Relaxed structures from a DFT study of a free-standing (101) film of 8 cation layers cut from polar orthorhombic (Pca21) HfO2; polar axis c, at +1.5% biaxial strain, with 1 × (OH⁻ added on the positive face and H⁺ added on the negative face) per 37 Å² cell

They can include metastable forms, forms that only their symmetry keeps from distorting, and reference structures, such as a clean host or a free molecule. Many lattices were held, and may come from another functional. Learned potentials proposed many of the starting structures, and made any amorphous part.

A film (2 H, 16 Hf and 33 O atoms), relaxed in r2SCAN+rVV10:
51
Lattice="5.0899 0 0 0 7.367 0 0 0 29.8" pbc="T T F"
H 0.363 1.167 7.007
O 0.562 0.423 7.573
O 4.602 3.096 9.11
Hf 1.335 0.162 9.328
O 2.448 5.745 9.262
O 2.116 2.166 9.365
Hf 1.109 4.08 9.637
O 0.069 5.94 9.797
Hf 3.694 2.243 10.673
O 0.254 1.015 10.938
O 2.712 0.228 11.034
Hf 3.635 5.738 11.03
O 2.521 3.977 11.141
O 5.047 3.933 11.497
Hf 1.314 0.362 12.647
O 2.756 2.09 12.746
O 4.717 6.559 12.756
O 2.301 5.716 12.871
Hf 1.412 3.75 12.962
O 0.34 2.036 13.579
Hf 3.725 5.839 14.442
O 2.32 0.23 14.538
O 0.32 4.663 14.552
Hf 3.699 1.866 14.661
O 2.743 3.783 14.669
O 4.711 0.122 15.385
O 4.729 2.775 16.346
Hf 1.333 3.917 16.272
O 2.708 5.702 16.314
O 2.33 1.878 16.437
Hf 1.344 7.354 16.475
O 0.338 5.58 17.188
Hf 3.731 2.034 18.013
O 2.368 3.797 18.095
O 0.327 0.868 18.15
Hf 3.692 5.43 18.238
O 2.73 7.336 18.235
O 4.732 3.67 18.994
Hf 1.348 0.073 19.828
O 2.653 1.898 19.868
O 4.691 6.345 19.941
O 2.31 5.434 20.01
Hf 1.28 3.598 20.222
O 0.301 1.719 20.808
Hf 3.614 1.655 21.64
Hf 3.746 5.55 21.561
O 2.368 0.031 21.658
O 0.299 4.49 21.708
O 2.89 3.525 21.883
O 4.543 7.224 22.701
H 0.418 7.209 22.793

A film (2 H, 16 Hf and 33 O atoms), relaxed in r2SCAN+rVV10:
51
Lattice="5.0899 0 0 0 7.367 0 0 0 28.8" pbc="T T F"
H 4.147 1.455 6.999
O 1.821 6.055 7.344
O 4.443 1.063 7.824
O 2.042 2.328 8.137
Hf 1.227 4.399 8.295
Hf 1.261 0.38 8.377
O 4.44 3.853 8.364
O 0.44 6.109 9.389
Hf 3.704 2.347 9.594
O 2.721 0.158 9.875
O 2.312 4.137 9.971
O 0.353 1.355 10.102
Hf 3.807 5.676 10.29
O 4.698 3.967 10.971
Hf 1.375 0.377 11.628
O 2.777 2.092 11.607
Hf 1.379 3.743 11.935
O 2.358 5.696 11.902
O 4.691 6.701 11.871
O 0.443 2.016 12.709
O 2.339 0.23 13.519
Hf 3.744 5.809 13.522
Hf 3.733 1.858 13.644
O 2.751 3.741 13.646
O 0.378 4.708 13.583
O 4.684 0.12 14.472
O 4.719 2.779 15.345
Hf 1.349 3.878 15.27
O 2.709 5.671 15.325
O 2.339 1.858 15.435
Hf 1.35 7.341 15.483
O 0.349 5.556 16.202
Hf 3.739 2.005 17.01
O 2.379 3.77 17.099
O 0.351 0.861 17.16
O 2.745 7.311 17.235
Hf 3.71 5.4 17.253
O 4.742 3.641 18.004
Hf 1.366 0.048 18.834
O 2.674 1.872 18.871
O 4.706 6.324 18.947
O 2.327 5.408 19.017
Hf 1.296 3.57 19.224
O 0.323 1.695 19.819
Hf 3.633 1.63 20.644
Hf 3.762 5.524 20.569
O 2.386 0.006 20.661
O 0.316 4.468 20.709
O 2.908 3.499 20.889
O 4.559 7.199 21.708
H 0.433 7.183 21.801

A film (2 H, 16 Hf and 33 O atoms), relaxed in r2SCAN+rVV10:
51
Lattice="5.0899 0 0 0 7.367 0 0 0 29.8" pbc="T T F"
H 0.084 0.919 7.006
O 0.472 0.4 7.705
O 2.642 5.811 9.11
O 2.306 2.191 9.247
Hf 1.409 4.132 9.336
Hf 1.465 0.202 9.369
O 4.667 3.471 9.399
O 0.366 5.946 10.068
Hf 3.755 2.302 10.815
O 0.364 1.165 10.917
O 2.81 0.227 11.026
O 2.298 4.005 11.065
Hf 3.741 5.67 11.061
O 4.674 3.984 11.959
Hf 1.367 0.354 12.647
O 2.747 2.111 12.723
O 2.332 5.713 12.841
O 4.726 6.641 12.762
Hf 1.341 3.78 12.979
O 0.377 2.006 13.618
Hf 3.742 5.827 14.428
O 2.345 0.223 14.52
O 0.369 4.724 14.607
Hf 3.719 1.867 14.664
O 2.742 3.773 14.661
O 4.718 0.116 15.41
O 4.748 2.781 16.337
Hf 1.37 3.91 16.29
O 2.749 5.694 16.308
O 2.356 1.867 16.436
Hf 1.364 7.341 16.473
O 0.391 5.581 17.224
Hf 3.763 2.022 18.01
O 0.365 0.869 18.149
O 2.41 3.788 18.099
Hf 3.729 5.425 18.24
O 2.765 7.329 18.232
O 4.771 3.657 18.99
Hf 1.385 0.063 19.826
O 2.69 1.888 19.866
O 4.723 6.342 19.943
O 2.346 5.425 20.009
Hf 1.316 3.588 20.222
O 0.338 1.711 20.81
Hf 3.65 1.645 21.638
Hf 3.779 5.542 21.562
O 2.403 0.021 21.655
O 0.334 4.484 21.704
O 2.927 3.515 21.881
O 4.576 7.216 22.702
H 0.451 7.2 22.794
